Relaxed crystal structures

CsMnF3 (P63/mmc), relaxed in r2SCAN+U:
{"group": "P6_3/mmc", "cell": {"a": 6.234, "c": 15.132}, "sites": [["Cs", "2b", 0, 0, 0.25], ["Cs", "4f", "1/3", "2/3", 0.0972], ["Mn", "2a", 0, 0, 0], ["Mn", "4f", "1/3", "2/3", 0.6516], ["F", "6h", 0.5222, 0.0444, 0.25], ["F", "12k", 0.1654, 0.3308, 0.5791]]}

Cs2MnF4 (I4/mmm), relaxed in r2SCAN+U:
{"group": "I4/mmm", "cell": {"a": 4.341, "c": 14.672}, "sites": [["Mn", "2a", 0, 0, 0], ["Cs", "4e", 0, 0, 0.3516], ["F", "4c", 0, 0.5, 0], ["F", "4e", 0, 0, 0.1429]]}

Cs2MnF4 (I4/mmm), relaxed in r2SCANh:
{"group": "I4/mmm", "cell": {"a": 4.324, "c": 14.645}, "sites": [["Mn", "2a", 0, 0, 0], ["Cs", "4e", 0, 0, 0.3515], ["F", "4c", 0, 0.5, 0], ["F", "4e", 0, 0, 0.1421]]}

CsMnF4 (P4/n), relaxed in r2SCAN+U:
{"group": "P4/n", "origin": 2, "cell": {"a": 7.973, "c": 6.333}, "sites": [["Mn", "4d", 0, 0, 0], ["Cs", "2b", 0.25, 0.75, 0.5], ["Cs", "2c", 0.25, 0.25, 0.4426], ["F", "8g", 0.2324, -0.0033, 0.0517], ["F", "8g", 0.9653, 0.9747, 0.2839]]}

K3Mn2F7 (I4/mmm), relaxed in r2SCAN+U:
{"group": "I4/mmm", "cell": {"a": 4.189, "c": 21.512}, "sites": [["K", "2b", 0, 0, 0.5], ["K", "4e", 0, 0, 0.3151], ["Mn", "4e", 0, 0, 0.0983], ["F", "2a", 0, 0, 0], ["F", "8g", 0, 0.5, 0.0963], ["F", "4e", 0, 0, 0.1955]]}

Cs3MnF5 (P4/mmm), relaxed in r2SCAN+U:
{"group": "P4/mmm", "cell": {"a": 4.325, "c": 10.316}, "sites": [["Mn", "1a", 0, 0, 0], ["F", "2f", 0, 0.5, 0], ["F", "2g", 0, 0, 0.2047], ["Cs", "2h", 0.5, 0.5, 0.2105], ["Cs", "1b", 0, 0, 0.5], ["F", "1d", 0.5, 0.5, 0.5]]}

Sr7Mn3F20 (R-3m), relaxed in r2SCAN+U:
{"group": "R-3m", "cell": {"a": 4.01, "c": 95.69}, "sites": [["Mn", "3a", 0, 0, 0], ["Mn", "6c", 0, 0, 0.6947], ["Sr", "6c", 0, 0, 0.3931], ["Sr", "6c", 0, 0, 0.0955], ["Sr", "6c", 0, 0, 0.7977], ["Sr", "3b", 0, 0, 0.5], ["F", "6c", 0, 0, 0.0216], ["F", "6c", 0, 0, 0.7171], ["F", "6c", 0, 0, 0.6731], ["F", "6c", 0, 0, 0.4197], ["F", "6c", 0, 0, 0.3677], ["F", "6c", 0, 0, 0.1219], ["F", "6c", 0, 0, 0.0689], ["F", "6c", 0, 0, 0.8242], ["F", "6c", 0, 0, 0.7713], ["F", "6c", 0, 0, 0.4736]]}

Hg7Mn3F20 (R-3m), relaxed in r2SCAN+U:
{"group": "R-3m", "cell": {"a": 3.84, "c": 94.866}, "sites": [["Mn", "3a", 0, 0, 0], ["Mn", "6c", 0, 0, 0.6963], ["Hg", "6c", 0, 0, 0.3951], ["Hg", "6c", 0, 0, 0.0967], ["Hg", "6c", 0, 0, 0.7983], ["Hg", "3b", 0, 0, 0.5], ["F", "6c", 0, 0, 0.0224], ["F", "6c", 0, 0, 0.7191], ["F", "6c", 0, 0, 0.6738], ["F", "6c", 0, 0, 0.421], ["F", "6c", 0, 0, 0.3698], ["F", "6c", 0, 0, 0.1228], ["F", "6c", 0, 0, 0.0706], ["F", "6c", 0, 0, 0.8245], ["F", "6c", 0, 0, 0.7721], ["F", "6c", 0, 0, 0.4738]]}

Ca7Mn3F20 (R-3m), relaxed in r2SCAN+U:
{"group": "R-3m", "cell": {"a": 3.805, "c": 92.248}, "sites": [["Mn", "3a", 0, 0, 0], ["Mn", "6c", 0, 0, 0.6975], ["Ca", "6c", 0, 0, 0.3968], ["Ca", "6c", 0, 0, 0.0979], ["Ca", "6c", 0, 0, 0.7989], ["Ca", "3b", 0, 0, 0.5], ["F", "6c", 0, 0, 0.0233], ["F", "6c", 0, 0, 0.7213], ["F", "6c", 0, 0, 0.6742], ["F", "6c", 0, 0, 0.4225], ["F", "6c", 0, 0, 0.3716], ["F", "6c", 0, 0, 0.1236], ["F", "6c", 0, 0, 0.0721], ["F", "6c", 0, 0, 0.8246], ["F", "6c", 0, 0, 0.7732], ["F", "6c", 0, 0, 0.4743]]}

Ca7Mn3F20 (P2/m), relaxed in r2SCAN+U:
{"group": "P2/m", "cell": {"a": 8.466, "b": 5.364, "c": 8.48, "beta": 89.87}, "sites": [["Mn", "1a", 0, 0, 0], ["Mn", "2m", 0.1974, 0, 0.3999], ["Ca", "2m", 0.6016, 0, 0.2009], ["Ca", "1h", 0.5, 0.5, 0.5], ["Ca", "2n", 0.2967, 0.5, 0.1028], ["Ca", "2n", 0.097, 0.5, 0.6992], ["F", "4o", 0.1007, 0.2397, 0.2032], ["F", "4o", 0.3957, 0.245, 0.3032], ["F", "4o", 0.7035, 0.2461, 0.4027], ["F", "4o", 0.1921, 0.2457, 0.904], ["F", "2k", 0, 0.2406, 0.5], ["F", "2j", 0.5, 0.2516, 0]]}

Ca7Mn3F20 (P21/c), relaxed in r2SCAN+U:
{"group": "P2_1/c", "cell": {"a": 26.885, "b": 5.418, "c": 5.391, "beta": 91.3}, "sites": [["Mn", "2a", 0, 0, 0], ["Mn", "4e", 0.0972, 0.4694, -0.0058], ["Ca", "4e", 0.1954, -0.004, -0.0339], ["Ca", "4e", 0.2969, 0.4991, -0.0237], ["Ca", "4e", 0.3984, -0.0001, -0.012], ["Ca", "2d", 0.5, 0, 0.5], ["F", "4e", 0.0581, 0.3347, 0.3199], ["F", "4e", 0.0382, 0.6655, 0.8221], ["F", "4e", 0.144, 0.7889, 0.6776], ["F", "4e", 0.147, 0.2913, 0.7421], ["F", "4e", 0.2463, 0.254, 0.2182], ["F", "4e", 0.2459, 0.7465, 0.7235], ["F", "4e", 0.3478, 0.2495, 0.2324], ["F", "4e", 0.3476, 0.7505, 0.7315], ["F", "4e", 0.4493, 0.25, 0.2439], ["F", "4e", 0.4492, 0.75, 0.7441]]}
